Relaxed structures from a DFT study of interstitial B at the coincidence interface of Si-terminated CoSi2(111) with Ta-terminated WC-type TaN(0001)

They can include metastable forms and reference structures, such as a clean host or a free molecule. Learned potentials proposed many of the starting structures, and made any amorphous part.

A periodic cell (BCo35N36Si70Ta48), relaxed in r2SCAN with the first 45 atoms held:
190
Lattice="9.3964 3.255 0 -7.5171 6.51 0 -0.1639 0.9145 26.5371" pbc="T T T"
Si 1.687 0.742 0.128
Si -0.131 4.011 0.103
Si 3.576 4.045 0.129
Si 7.318 3.988 0.099
Si -3.946 4.058 0.101
Si -2.024 7.272 0.135
Si 1.707 7.274 0.096
N 1.868 2.199 21.622
N -0.972 2.737 21.575
N 6.531 3.838 21.599
N 3.727 4.382 21.619
N 0.939 4.903 21.608
N -1.88 5.462 21.583
N -4.708 6.033 21.604
N 5.61 6.568 21.572
N -2.832 8.194 21.626
N 2.803 7.103 21.67
N -0.011 7.632 21.677
N 1.852 9.805 21.669
Ta 0.573 3.221 23.025
Ta 5.259 4.99 23.018
Ta -3.072 6.56 23.031
Ta -2.212 3.837 23.082
Ta 8.086 4.396 23.073
Ta 2.438 5.461 23.113
Ta -0.325 5.97 23.085
Ta -5.94 7.055 23.11
Ta 4.397 7.661 23.074
Ta -1.253 8.77 23.114
Ta 3.425 2.756 23.169
Ta 1.547 8.18 23.328
Si 5.187 3.729 25.204
Si 1.699 3.808 25.207
Si 3.328 7.011 25.234
Si -0.369 7.232 25.238
Si -4.138 7.261 25.209
Si 1.672 10.322 25.232
Si -2.219 3.852 25.54
Co -0.35 2.758 25.626
Co -2.204 6.015 25.647
Co 5.301 6.028 25.629
Co -5.937 5.936 25.697
Co 1.456 6.027 25.702
Co -0.284 9.345 25.703
Co 3.421 2.764 26.134
Si -0.17 1.801 1.57
Si -2.03 5.067 1.577
Si 1.708 5.064 1.584
Si 5.471 5.074 1.573
Si -0.155 8.325 1.587
Si 3.593 8.313 1.581
Si 3.597 1.791 1.791
Co -3.914 3.977 2.339
Co -0.162 3.962 2.342
Co 7.35 3.979 2.341
Co 1.718 7.223 2.347
Co 1.678 0.694 2.378
Co 3.6 4.004 2.375
Co -2.002 7.208 2.387
Si -2.041 2.883 3.139
Si 3.606 6.16 3.138
Si 1.713 2.879 3.152
Si 5.489 2.884 3.157
Si -3.917 6.125 3.153
Si -0.136 6.113 3.156
Si 1.691 9.374 3.153
Si -3.907 3.926 4.653
Si -0.147 3.913 4.657
Si 3.617 3.91 4.682
Si 7.363 3.921 4.657
Si -5.797 7.16 4.677
Si -2.022 7.166 4.689
Si 1.73 7.165 4.663
Co -2.037 2.836 5.43
Co 1.74 2.816 5.438
Co 5.501 2.824 5.45
Co -3.91 6.087 5.439
Co -0.144 6.072 5.448
Co 3.621 6.079 5.425
Co 1.715 9.322 5.441
Si -0.155 1.737 6.15
Si 3.623 1.733 6.219
Si -2.028 4.993 6.211
Si 1.742 4.987 6.183
Si 5.497 4.987 6.219
Si -0.149 8.231 6.228
Si 3.612 8.239 6.194
Si -2.047 2.793 7.721
Si 1.756 2.76 7.719
Si 5.525 2.786 7.73
Si -3.896 6.038 7.723
Si -0.143 6.027 7.736
Si 3.641 6.008 7.712
Si 1.739 9.224 7.723
Co -0.18 1.637 8.431
Co 3.68 1.697 8.549
Co 1.764 4.945 8.477
Co -2.044 4.959 8.537
Co 3.644 8.141 8.505
Co 5.501 4.939 8.555
Co -0.146 8.174 8.559
Si -0.143 3.825 9.115
Si -5.776 7.098 9.105
Si -3.871 3.841 9.344
Si 7.355 3.832 9.3
Si 3.631 3.854 9.298
Si 1.75 7.092 9.302
Si -1.99 7.081 9.372
Si -0.168 1.527 10.675
Si 1.797 4.902 10.698
Si -1.975 4.895 10.81
Si 5.513 4.92 10.818
Si 3.655 8.129 10.76
Si -3.864 8.159 10.792
Si -0.137 8.179 10.773
Co -0.079 3.65 11.316
Co -5.733 7.052 11.317
Co 1.734 7.122 11.715
Co 7.284 3.738 11.802
Co -3.778 3.772 11.823
Co 3.565 3.914 11.757
Co -1.879 7.028 11.962
Si -1.854 2.636 12.189
Si 1.742 2.581 12.205
Si 5.312 2.763 12.191
Si 0.122 5.511 12.241
Si -4.012 5.978 12.235
Si 3.679 6.085 12.166
Si 1.884 9.414 12.243
B 0.014 7.449 12.761
Ta 5.316 4.938 14.141
Ta 3.423 2.819 14.315
Ta 0.527 3.378 14.324
Ta 8.13 4.396 14.341
Ta 2.44 5.493 14.33
Ta -5.942 7.141 14.262
Ta 4.379 7.674 14.303
Ta -2.246 3.917 14.366
Ta 1.556 8.175 14.426
Ta -1.22 8.725 14.397
Ta -0.394 6.058 14.531
Ta -3.116 6.628 14.472
N 1.847 2.255 15.772
N -0.988 2.783 15.808
N 6.563 3.881 15.787
N 3.738 4.418 15.755
N -4.723 6.037 15.81
N 5.602 6.58 15.762
N 2.802 7.101 15.835
N 1.867 9.832 15.81
N 0.906 4.945 15.872
N -1.93 5.498 15.922
N -0.007 7.672 15.91
N -2.839 8.238 15.865
Ta 5.299 4.949 17.218
Ta -5.976 7.12 17.249
Ta 3.419 2.784 17.254
Ta 0.601 3.314 17.259
Ta -2.224 3.855 17.271
Ta 8.122 4.406 17.257
Ta 2.486 5.486 17.266
Ta -0.337 6.03 17.334
Ta -3.165 6.584 17.303
Ta 4.356 7.656 17.253
Ta 1.553 8.204 17.306
Ta -1.276 8.756 17.292
N 1.86 2.224 18.711
N -0.965 2.763 18.713
N 6.552 3.862 18.707
N 3.735 4.399 18.707
N 0.927 4.934 18.73
N -1.904 5.478 18.739
N -4.73 6.026 18.717
N 5.607 6.565 18.7
N 2.798 7.11 18.737
N -2.844 8.208 18.733
N 1.859 9.823 18.732
N -0.014 7.66 18.758
Ta 5.297 4.933 20.148
Ta 3.423 2.765 20.184
Ta 0.609 3.299 20.161
Ta -2.216 3.844 20.159
Ta 8.117 4.382 20.171
Ta 2.489 5.477 20.187
Ta -0.323 6.017 20.196
Ta -3.153 6.566 20.173
Ta -5.975 7.103 20.183
Ta 4.359 7.653 20.173
Ta 1.548 8.189 20.238
Ta -1.273 8.731 20.194

A periodic cell (Co35N36Si70Ta48), relaxed in r2SCAN with the first 45 atoms held:
189
Lattice="9.3964 3.255 0 -7.5171 6.51 0 -0.1639 0.9145 26.5371" pbc="T T T"
Si 1.687 0.742 0.128
Si -0.131 4.011 0.103
Si 3.576 4.045 0.129
Si 7.318 3.988 0.099
Si -3.946 4.058 0.101
Si -2.024 7.272 0.135
Si 1.707 7.274 0.096
N 1.868 2.199 21.622
N -0.972 2.737 21.575
N 6.531 3.838 21.599
N 3.727 4.382 21.619
N 0.939 4.903 21.608
N -1.88 5.462 21.583
N -4.708 6.033 21.604
N 5.61 6.568 21.572
N -2.832 8.194 21.626
N 2.803 7.103 21.67
N -0.011 7.632 21.677
N 1.852 9.805 21.669
Ta 0.573 3.221 23.025
Ta 5.259 4.99 23.018
Ta -3.072 6.56 23.031
Ta -2.212 3.837 23.082
Ta 8.086 4.396 23.073
Ta 2.438 5.461 23.113
Ta -0.325 5.97 23.085
Ta -5.94 7.055 23.11
Ta 4.397 7.661 23.074
Ta -1.253 8.77 23.114
Ta 3.425 2.756 23.169
Ta 1.547 8.18 23.328
Si 5.187 3.729 25.204
Si 1.699 3.808 25.207
Si 3.328 7.011 25.234
Si -0.369 7.232 25.238
Si -4.138 7.261 25.209
Si 1.672 10.322 25.232
Si -2.219 3.852 25.54
Co -0.35 2.758 25.626
Co -2.204 6.015 25.647
Co 5.301 6.028 25.629
Co -5.937 5.936 25.697
Co 1.456 6.027 25.702
Co -0.284 9.345 25.703
Co 3.421 2.764 26.134
Si -0.182 1.802 1.574
Si -2.044 5.069 1.582
Si 1.697 5.066 1.59
Si 5.458 5.076 1.577
Si -0.167 8.326 1.591
Si 3.581 8.315 1.586
Si 3.58 1.794 1.793
Co -3.93 3.978 2.345
Co -0.177 3.965 2.348
Co 7.334 3.981 2.346
Co 1.662 0.697 2.383
Co 3.585 4.006 2.383
Co -2.018 7.211 2.393
Co 1.704 7.225 2.354
Si -2.058 2.885 3.146
Si 1.695 2.881 3.161
Si 5.471 2.886 3.168
Si -3.936 6.128 3.162
Si -0.153 6.115 3.165
Si 3.588 6.162 3.153
Si 1.673 9.377 3.164
Si -3.941 3.929 4.664
Si -0.182 3.92 4.669
Si 3.587 3.917 4.695
Si 7.334 3.924 4.667
Si -5.831 7.169 4.688
Si -2.054 7.169 4.701
Si 1.699 7.17 4.677
Co -2.071 2.839 5.438
Co 3.585 6.084 5.444
Co 1.702 2.828 5.45
Co 5.472 2.825 5.464
Co -3.947 6.089 5.45
Co -0.175 6.078 5.461
Co 1.682 9.329 5.454
Si -0.19 1.743 6.176
Si 3.584 1.743 6.221
Si -2.063 4.997 6.218
Si 1.705 4.993 6.222
Si 5.46 4.991 6.231
Si 3.572 8.246 6.215
Si -0.181 8.234 6.257
Si -2.094 2.799 7.735
Si 1.692 2.784 7.739
Si -3.948 6.045 7.74
Si 3.585 6.013 7.734
Si 1.687 9.249 7.743
Si 5.484 2.784 7.755
Si -0.191 6.033 7.759
Co -0.236 1.666 8.465
Co 3.61 1.712 8.536
Co -2.089 4.958 8.533
Co 1.707 4.956 8.532
Co 3.581 8.153 8.534
Co 5.452 4.941 8.562
Co -0.18 8.18 8.596
Si -5.833 7.12 9.117
Si -0.197 3.836 9.213
Si -3.932 3.844 9.339
Si 7.31 3.827 9.338
Si 3.57 3.859 9.32
Si 1.701 7.098 9.345
Si -2.058 7.102 9.36
Si -0.227 1.611 10.716
Si 3.575 1.657 10.784
Si -2.092 4.906 10.79
Si 1.717 4.902 10.778
Si 5.454 4.899 10.825
Si 3.581 8.145 10.785
Si -0.177 8.149 10.859
Co -5.828 7.072 11.324
Co -0.195 3.762 11.48
Co 7.216 3.728 11.827
Co -3.856 3.779 11.801
Co 3.515 3.9 11.768
Co -2.018 7.015 11.849
Co 1.718 7.132 11.865
Si -0.091 5.858 12.021
Si -1.964 2.618 12.188
Si 1.683 2.6 12.223
Si 5.267 2.728 12.209
Si -4.101 6.003 12.239
Si 3.643 6.061 12.175
Si 1.786 9.423 12.265
Ta 5.318 4.943 14.126
Ta 3.425 2.81 14.319
Ta 8.132 4.384 14.345
Ta 2.433 5.471 14.337
Ta -5.944 7.131 14.257
Ta 4.39 7.667 14.293
Ta 0.54 3.362 14.368
Ta -2.218 3.911 14.351
Ta -0.341 6.09 14.433
Ta -3.093 6.632 14.435
Ta 1.552 8.163 14.432
Ta -1.213 8.721 14.407
N 1.856 2.246 15.782
N -0.979 2.782 15.821
N 6.57 3.878 15.786
N 3.746 4.409 15.758
N -4.711 6.035 15.796
N 5.612 6.58 15.755
N 2.807 7.1 15.833
N 1.874 9.829 15.81
N 0.914 4.947 15.858
N -1.901 5.505 15.885
N 0.001 7.668 15.908
N -2.824 8.234 15.852
Ta 5.307 4.948 17.214
Ta -5.967 7.117 17.247
Ta 4.366 7.655 17.245
Ta 3.428 2.78 17.253
Ta 0.609 3.313 17.263
Ta -2.215 3.858 17.259
Ta 8.127 4.405 17.258
Ta 2.495 5.485 17.263
Ta -0.328 6.03 17.306
Ta -3.154 6.579 17.285
Ta 1.56 8.202 17.303
Ta -1.269 8.753 17.289
N 1.866 2.222 18.712
N -0.962 2.763 18.711
N 6.556 3.861 18.707
N 3.742 4.397 18.705
N 0.93 4.936 18.725
N -1.895 5.479 18.727
N -4.722 6.025 18.712
N 5.614 6.566 18.696
N 2.804 7.109 18.735
N -2.838 8.205 18.729
N 1.864 9.822 18.731
N -0.01 7.656 18.753
Ta 5.3 4.933 20.145
Ta 3.426 2.764 20.182
Ta 0.612 3.299 20.16
Ta -2.213 3.845 20.154
Ta 8.12 4.382 20.171
Ta 2.491 5.477 20.185
Ta -0.32 6.016 20.189
Ta -3.15 6.565 20.166
Ta -5.972 7.102 20.181
Ta 4.363 7.652 20.169
Ta 1.55 8.188 20.236
Ta -1.27 8.73 20.192

A periodic cell (BCo35N36Si70Ta48), relaxed in r2SCAN with the first 45 atoms held:
190
Lattice="9.3964 3.255 0 -7.5171 6.51 0 -0.1639 0.9145 26.5371" pbc="T T T"
Si 1.687 0.742 0.128
Si -0.131 4.011 0.103
Si 3.576 4.045 0.129
Si 7.318 3.988 0.099
Si -3.946 4.058 0.101
Si -2.024 7.272 0.135
Si 1.707 7.274 0.096
N 1.868 2.199 21.622
N -0.972 2.737 21.575
N 6.531 3.838 21.599
N 3.727 4.382 21.619
N 0.939 4.903 21.608
N -1.88 5.462 21.583
N -4.708 6.033 21.604
N 5.61 6.568 21.572
N -2.832 8.194 21.626
N 2.803 7.103 21.67
N -0.011 7.632 21.677
N 1.852 9.805 21.669
Ta 0.573 3.221 23.025
Ta 5.259 4.99 23.018
Ta -3.072 6.56 23.031
Ta -2.212 3.837 23.082
Ta 8.086 4.396 23.073
Ta 2.438 5.461 23.113
Ta -0.325 5.97 23.085
Ta -5.94 7.055 23.11
Ta 4.397 7.661 23.074
Ta -1.253 8.77 23.114
Ta 3.425 2.756 23.169
Ta 1.547 8.18 23.328
Si 5.187 3.729 25.204
Si 1.699 3.808 25.207
Si 3.328 7.011 25.234
Si -0.369 7.232 25.238
Si -4.138 7.261 25.209
Si 1.672 10.322 25.232
Si -2.219 3.852 25.54
Co -0.35 2.758 25.626
Co -2.204 6.015 25.647
Co 5.301 6.028 25.629
Co -5.937 5.936 25.697
Co 1.456 6.027 25.702
Co -0.284 9.345 25.703
Co 3.421 2.764 26.134
Si -0.209 1.853 1.567
Si -5.843 5.108 1.579
Si -2.075 5.121 1.577
Si 1.666 5.119 1.584
Si 5.427 5.129 1.57
Si -0.196 8.381 1.585
Si 3.543 1.867 1.787
Co -3.962 4.037 2.341
Co -0.217 4.025 2.342
Co 7.301 4.047 2.338
Co 1.668 7.287 2.342
Co 1.633 0.756 2.371
Co 3.547 4.074 2.374
Co -2.056 7.276 2.377
Si -2.1 2.955 3.149
Si 1.65 2.953 3.141
Si 5.429 2.964 3.142
Si -3.971 6.199 3.143
Si -0.195 6.187 3.146
Si 3.546 6.232 3.141
Si 1.635 9.451 3.141
Si 1.62 0.795 4.668
Si -4.013 4.053 4.656
Si -0.27 4.05 4.659
Si 3.496 4.054 4.673
Si 7.261 4.064 4.654
Si -2.132 7.318 4.677
Si 1.615 7.305 4.656
Co 1.608 2.964 5.421
Co 5.384 2.987 5.426
Co -4.008 6.23 5.427
Co -0.27 6.22 5.438
Co 3.493 6.22 5.423
Co 1.611 9.482 5.421
Co -2.152 2.974 5.455
Si 3.498 8.396 6.136
Si -0.277 1.888 6.191
Si 3.495 1.895 6.173
Si -2.148 5.141 6.226
Si 1.607 5.136 6.183
Si 5.364 5.149 6.229
Si -0.269 8.398 6.182
Si -2.225 2.997 7.745
Si 1.542 2.982 7.703
Si 5.336 3.015 7.704
Si -0.321 6.239 7.728
Si 3.455 6.2 7.702
Si -4.016 6.267 7.708
Si 1.575 9.506 7.696
Co 3.513 8.379 8.413
Co -0.363 1.918 8.519
Co 3.463 1.962 8.47
Co 1.555 5.124 8.489
Co -0.324 8.434 8.485
Co -2.183 5.155 8.568
Co 5.297 5.152 8.581
Si -5.938 7.316 9.063
Si 1.592 7.336 9.07
Si -4.035 4.061 9.326
Si -0.319 4.082 9.34
Si 3.401 4.096 9.339
Si 7.169 4.081 9.302
Si -2.209 7.344 9.266
Si 3.367 1.922 10.698
Si 1.503 5.297 10.707
Si 3.529 8.385 10.653
Si -0.452 8.503 10.722
Si -0.387 1.909 10.758
Si -2.221 5.201 10.847
Si 5.224 5.176 10.853
Co -6.034 7.27 11.271
Co 1.539 7.508 11.268
Co -2.344 7.39 11.626
Co -4.01 4.012 11.831
Co 7.048 3.999 11.796
Co -0.334 4.181 11.809
Co 3.223 4.256 11.908
Si -0.321 6.544 12.061
Si -2.139 2.845 12.194
Si 5.077 3.034 12.165
Si -4.309 6.25 12.224
Si 3.301 6.518 12.238
Si 1.589 9.56 12.225
Si 1.603 2.615 12.292
B 1.334 4.603 12.778
Ta 5.346 4.948 14.163
Ta 3.458 2.766 14.339
Ta 8.117 4.368 14.322
Ta -5.968 7.115 14.257
Ta 1.584 8.091 14.328
Ta -1.214 8.668 14.291
Ta -2.171 3.897 14.424
Ta -0.29 5.928 14.441
Ta -3.075 6.564 14.403
Ta 4.421 7.67 14.357
Ta 0.58 3.285 14.489
Ta 2.553 5.434 14.463
N 1.883 2.2 15.831
N 6.572 3.833 15.751
N 3.784 4.35 15.82
N -4.691 6.026 15.807
N 5.632 6.553 15.799
N 2.836 7.09 15.844
N 0.014 7.616 15.838
N -2.798 8.187 15.817
N 1.871 9.783 15.775
N -0.967 2.739 15.876
N 0.964 4.904 15.906
N -1.873 5.48 15.898
Ta 5.326 4.917 17.232
Ta 3.452 2.744 17.268
Ta 0.624 3.28 17.31
Ta -2.2 3.833 17.287
Ta 8.138 4.366 17.256
Ta 2.515 5.461 17.306
Ta -0.308 6.008 17.31
Ta -3.136 6.556 17.282
Ta -5.957 7.086 17.254
Ta 4.382 7.636 17.267
Ta 1.567 8.175 17.274
Ta -1.249 8.718 17.254
N 1.88 2.197 18.727
N -0.954 2.737 18.726
N 6.568 3.832 18.703
N 3.758 4.373 18.721
N 0.939 4.921 18.743
N -1.884 5.466 18.733
N -4.71 6.01 18.717
N 5.625 6.547 18.709
N 2.81 7.098 18.741
N 0 7.641 18.739
N -2.821 8.184 18.724
N 1.87 9.796 18.727
Ta 3.435 2.752 20.189
Ta 0.618 3.288 20.173
Ta -2.207 3.836 20.164
Ta 8.125 4.368 20.172
Ta 5.309 4.921 20.152
Ta 2.497 5.468 20.196
Ta -0.316 6.01 20.192
Ta -3.143 6.556 20.168
Ta -5.967 7.09 20.184
Ta 4.368 7.644 20.175
Ta 1.554 8.179 20.232
Ta -1.263 8.719 20.185

A periodic cell (BCo35N36Si70Ta48), relaxed in r2SCAN with the first 45 atoms held:
190
Lattice="9.3964 3.255 0 -7.5171 6.51 0 -0.1639 0.9145 26.5371" pbc="T T T"
Si 1.687 0.742 0.128
Si -0.131 4.011 0.103
Si 3.576 4.045 0.129
Si 7.318 3.988 0.099
Si -3.946 4.058 0.101
Si -2.024 7.272 0.135
Si 1.707 7.274 0.096
N 1.868 2.199 21.622
N -0.972 2.737 21.575
N 6.531 3.838 21.599
N 3.727 4.382 21.619
N 0.939 4.903 21.608
N -1.88 5.462 21.583
N -4.708 6.033 21.604
N 5.61 6.568 21.572
N -2.832 8.194 21.626
N 2.803 7.103 21.67
N -0.011 7.632 21.677
N 1.852 9.805 21.669
Ta 0.573 3.221 23.025
Ta 5.259 4.99 23.018
Ta -3.072 6.56 23.031
Ta -2.212 3.837 23.082
Ta 8.086 4.396 23.073
Ta 2.438 5.461 23.113
Ta -0.325 5.97 23.085
Ta -5.94 7.055 23.11
Ta 4.397 7.661 23.074
Ta -1.253 8.77 23.114
Ta 3.425 2.756 23.169
Ta 1.547 8.18 23.328
Si 5.187 3.729 25.204
Si 1.699 3.808 25.207
Si 3.328 7.011 25.234
Si -0.369 7.232 25.238
Si -4.138 7.261 25.209
Si 1.672 10.322 25.232
Si -2.219 3.852 25.54
Co -0.35 2.758 25.626
Co -2.204 6.015 25.647
Co 5.301 6.028 25.629
Co -5.937 5.936 25.697
Co 1.456 6.027 25.702
Co -0.284 9.345 25.703
Co 3.421 2.764 26.134
Si -0.223 1.812 1.568
Si -2.089 5.08 1.578
Si 1.657 5.076 1.587
Si 5.416 5.086 1.574
Si -0.209 8.336 1.589
Si 3.54 8.324 1.583
Si 3.523 1.808 1.791
Co -3.98 3.987 2.343
Co -0.23 3.977 2.341
Co 7.287 3.992 2.339
Co 1.655 7.236 2.348
Co 1.61 0.707 2.379
Co 3.536 4.019 2.376
Co -2.075 7.223 2.383
Si -2.117 2.894 3.135
Si 1.633 2.897 3.145
Si 5.413 2.901 3.15
Si -3.997 6.138 3.156
Si -0.213 6.13 3.151
Si 3.527 6.173 3.152
Si 1.616 9.389 3.154
Si -4.052 3.947 4.661
Si -0.297 3.944 4.657
Si 3.475 3.948 4.681
Si 7.235 3.945 4.655
Si -5.939 7.197 4.677
Si -2.168 7.193 4.687
Si 1.592 7.196 4.667
Co -2.188 2.855 5.428
Co 1.577 2.861 5.426
Co 5.361 2.856 5.438
Co -4.069 6.108 5.445
Co -0.292 6.104 5.442
Co 3.464 6.111 5.448
Co 1.577 9.355 5.441
Si -0.312 1.766 6.177
Si 3.46 1.776 6.161
Si -2.186 5.019 6.189
Si 1.575 5.021 6.211
Si 5.332 5.016 6.223
Si -0.3 8.265 6.22
Si 3.446 8.27 6.222
Si -2.266 2.818 7.718
Si 1.484 2.842 7.707
Si 5.315 2.828 7.724
Si 3.409 6.049 7.73
Si -4.124 6.072 7.729
Si -0.355 6.074 7.734
Si 1.529 9.312 7.722
Co 3.387 1.786 8.44
Co -0.417 1.726 8.481
Co -2.247 4.97 8.494
Co 1.516 4.991 8.53
Co -0.333 8.237 8.543
Co 5.273 4.977 8.563
Co 3.385 8.184 8.564
Si -6.006 7.171 9.088
Si -2.267 7.17 9.176
Si -4.116 3.878 9.302
Si -0.377 3.88 9.276
Si 3.389 3.907 9.303
Si 7.133 3.868 9.327
Si 1.485 7.122 9.351
Si -0.423 1.659 10.735
Si 3.29 1.758 10.68
Si -2.301 4.915 10.719
Si 1.502 4.942 10.728
Si 5.253 4.932 10.824
Si 3.357 8.135 10.806
Si -0.406 8.178 10.803
Co -6.071 7.051 11.296
Co -2.421 7.172 11.42
Co -0.337 3.825 11.661
Co -4.021 3.827 11.779
Co 7.035 3.755 11.812
Co 3.301 3.977 11.83
Co 1.382 6.977 11.938
Si 1.549 2.514 12.234
Si -2.179 2.635 12.17
Si 5.072 2.744 12.17
Si -0.816 6.04 12.156
Si -4.302 6.073 12.212
Si 3.487 6.158 12.218
Si 1.546 9.353 12.244
B 0.852 5.051 12.747
Ta 5.329 4.952 14.133
Ta 3.45 2.789 14.335
Ta 8.145 4.393 14.318
Ta -5.939 7.109 14.256
Ta 4.437 7.668 14.323
Ta -1.191 8.735 14.345
Ta 0.6 3.338 14.417
Ta -2.159 3.912 14.35
Ta 2.49 5.471 14.399
Ta -3.036 6.615 14.354
Ta -0.252 6.071 14.506
Ta 1.606 8.16 14.462
N 1.885 2.229 15.803
N -0.948 2.776 15.834
N 6.591 3.867 15.759
N 3.781 4.388 15.785
N -4.669 6.042 15.779
N 5.654 6.573 15.76
N -2.791 8.223 15.815
N 1.891 9.831 15.809
N 0.957 4.933 15.899
N -1.859 5.505 15.878
N 2.854 7.106 15.864
N 0.032 7.679 15.913
Ta 5.333 4.942 17.217
Ta -5.942 7.112 17.248
Ta 3.455 2.769 17.257
Ta 0.632 3.305 17.286
Ta -2.19 3.857 17.261
Ta 8.148 4.401 17.255
Ta 2.524 5.482 17.291
Ta -0.304 6.032 17.328
Ta -3.126 6.577 17.267
Ta 4.398 7.656 17.256
Ta 1.584 8.201 17.314
Ta -1.246 8.747 17.276
N 1.885 2.216 18.718
N -0.947 2.759 18.716
N 6.572 3.856 18.703
N 3.762 4.39 18.711
N 0.947 4.932 18.738
N -1.882 5.478 18.728
N -4.701 6.025 18.709
N 5.634 6.563 18.699
N 2.822 7.109 18.745
N -2.819 8.199 18.723
N 1.88 9.821 18.733
N 0.005 7.659 18.757
Ta 5.311 4.931 20.147
Ta 3.437 2.761 20.184
Ta 0.621 3.296 20.166
Ta -2.203 3.844 20.156
Ta 8.128 4.38 20.171
Ta 2.501 5.476 20.193
Ta -0.313 6.016 20.195
Ta -3.14 6.564 20.164
Ta -5.962 7.1 20.182
Ta 4.374 7.653 20.172
Ta 1.558 8.188 20.24
Ta -1.262 8.729 20.19

A periodic cell (BCo35N36Si70Ta48), relaxed in r2SCAN with the first 45 atoms held:
190
Lattice="9.3964 3.255 0 -7.5171 6.51 0 -0.1639 0.9145 26.5371" pbc="T T T"
Si 1.687 0.742 0.128
Si -0.131 4.011 0.103
Si 3.576 4.045 0.129
Si 7.318 3.988 0.099
Si -3.946 4.058 0.101
Si -2.024 7.272 0.135
Si 1.707 7.274 0.096
N 1.868 2.199 21.622
N -0.972 2.737 21.575
N 6.531 3.838 21.599
N 3.727 4.382 21.619
N 0.939 4.903 21.608
N -1.88 5.462 21.583
N -4.708 6.033 21.604
N 5.61 6.568 21.572
N -2.832 8.194 21.626
N 2.803 7.103 21.67
N -0.011 7.632 21.677
N 1.852 9.805 21.669
Ta 0.573 3.221 23.025
Ta 5.259 4.99 23.018
Ta -3.072 6.56 23.031
Ta -2.212 3.837 23.082
Ta 8.086 4.396 23.073
Ta 2.438 5.461 23.113
Ta -0.325 5.97 23.085
Ta -5.94 7.055 23.11
Ta 4.397 7.661 23.074
Ta -1.253 8.77 23.114
Ta 3.425 2.756 23.169
Ta 1.547 8.18 23.328
Si 5.187 3.729 25.204
Si 1.699 3.808 25.207
Si 3.328 7.011 25.234
Si -0.369 7.232 25.238
Si -4.138 7.261 25.209
Si 1.672 10.322 25.232
Si -2.219 3.852 25.54
Co -0.35 2.758 25.626
Co -2.204 6.015 25.647
Co 5.301 6.028 25.629
Co -5.937 5.936 25.697
Co 1.456 6.027 25.702
Co -0.284 9.345 25.703
Co 3.421 2.764 26.134
Si -0.173 1.831 1.571
Si -5.805 5.088 1.581
Si -2.033 5.096 1.576
Si 1.705 5.096 1.585
Si 5.465 5.104 1.571
Si -0.159 8.356 1.584
Si 3.594 1.834 1.789
Co -3.915 4.01 2.338
Co -0.165 3.997 2.346
Co 7.344 4.016 2.34
Co 1.713 7.262 2.344
Co 1.677 0.732 2.377
Co 3.592 4.042 2.377
Co -2.006 7.244 2.383
Si -2.044 2.922 3.142
Si -3.919 6.167 3.144
Si 3.599 6.202 3.132
Si 1.686 9.42 3.147
Si 1.707 2.919 3.156
Si 5.482 2.927 3.153
Si -0.139 6.155 3.152
Si -3.912 3.997 4.652
Si -0.159 3.991 4.665
Si 3.6 3.986 4.682
Si 7.352 3.998 4.659
Si -5.802 7.244 4.679
Si -2.026 7.249 4.686
Si 1.717 7.245 4.66
Co -2.042 2.913 5.438
Co 1.721 2.899 5.446
Co 5.485 2.905 5.441
Co -3.905 6.168 5.425
Co -0.151 6.159 5.445
Co 3.605 6.158 5.409
Co 1.705 9.414 5.433
Si 3.604 8.331 6.137
Si -0.164 1.818 6.193
Si 3.606 1.821 6.219
Si -2.029 5.077 6.213
Si 1.729 5.072 6.195
Si 5.482 5.073 6.206
Si -0.16 8.327 6.222
Si -2.05 2.902 7.727
Si 1.721 2.893 7.737
Si 5.49 2.895 7.728
Si 3.61 6.122 7.692
Si -3.873 6.171 7.709
Si -0.149 6.152 7.738
Si 1.723 9.395 7.718
Co 3.665 8.285 8.405
Co -0.192 1.809 8.505
Co 3.626 1.819 8.543
Co -2.021 5.074 8.538
Co 1.742 5.071 8.496
Co 5.46 5.052 8.526
Co -0.164 8.317 8.543
Si -5.801 7.21 9.149
Si 1.76 7.255 9.215
Si -3.837 3.941 9.279
Si -0.134 3.994 9.277
Si 3.583 3.968 9.319
Si 7.326 3.974 9.299
Si -2.034 7.223 9.343
Si 3.765 8.231 10.578
Si -0.16 1.833 10.717
Si 1.757 5.114 10.735
Si 3.554 1.738 10.783
Si 5.42 5.035 10.777
Si -1.997 5.051 10.8
Si -0.187 8.34 10.785
Co -5.869 7.092 11.413
Co 1.882 7.39 11.537
Co -0.088 4.041 11.646
Co -3.753 3.871 11.736
Co 7.132 3.92 11.746
Co 3.486 4.013 11.777
Co -2.015 7.152 11.852
Si 0.069 6.282 12.06
Si 1.716 2.682 12.249
Si -1.85 2.758 12.24
Si 5.251 2.853 12.188
Si 3.676 6.22 12.181
Si -4.07 6.058 12.273
Si 1.537 9.649 12.279
B 3.198 8.615 12.599
Ta 5.302 4.945 14.149
Ta -5.949 7.122 14.236
Ta 3.427 2.792 14.324
Ta 2.429 5.438 14.317
Ta 0.518 3.319 14.387
Ta -2.255 3.906 14.414
Ta 8.089 4.383 14.386
Ta -0.379 6.003 14.439
Ta 4.389 7.669 14.354
Ta 1.571 8.119 14.369
Ta -1.201 8.708 14.368
Ta -3.078 6.622 14.467
N 1.852 2.228 15.782
N -0.99 2.762 15.849
N 6.544 3.85 15.798
N 3.734 4.395 15.762
N -4.719 6.031 15.812
N 5.616 6.549 15.812
N 2.803 7.079 15.822
N 1.865 9.802 15.797
N 0.909 4.918 15.867
N -1.918 5.48 15.916
N -0.002 7.636 15.871
N -2.822 8.224 15.86
Ta 5.298 4.93 17.229
Ta -5.975 7.102 17.248
Ta 3.424 2.766 17.256
Ta 0.603 3.297 17.274
Ta -2.221 3.84 17.288
Ta 8.122 4.383 17.268
Ta 2.487 5.47 17.263
Ta -0.332 6.015 17.309
Ta -3.16 6.57 17.299
Ta 4.359 7.641 17.263
Ta 1.551 8.184 17.286
Ta -1.27 8.734 17.282
N 1.863 2.21 18.716
N -0.964 2.75 18.723
N 6.552 3.846 18.712
N 3.736 4.386 18.71
N 0.927 4.926 18.728
N -1.897 5.471 18.737
N -4.728 6.016 18.719
N 5.607 6.554 18.71
N 2.796 7.099 18.734
N -0.012 7.646 18.748
N -2.84 8.197 18.732
N 1.86 9.806 18.73
Ta 3.424 2.758 20.184
Ta 0.611 3.293 20.163
Ta -2.215 3.84 20.163
Ta 8.118 4.374 20.174
Ta 5.298 4.926 20.151
Ta 2.489 5.471 20.186
Ta -0.322 6.012 20.191
Ta -3.151 6.561 20.171
Ta -5.975 7.096 20.182
Ta 4.359 7.647 20.174
Ta 1.548 8.182 20.233
Ta -1.271 8.724 20.191
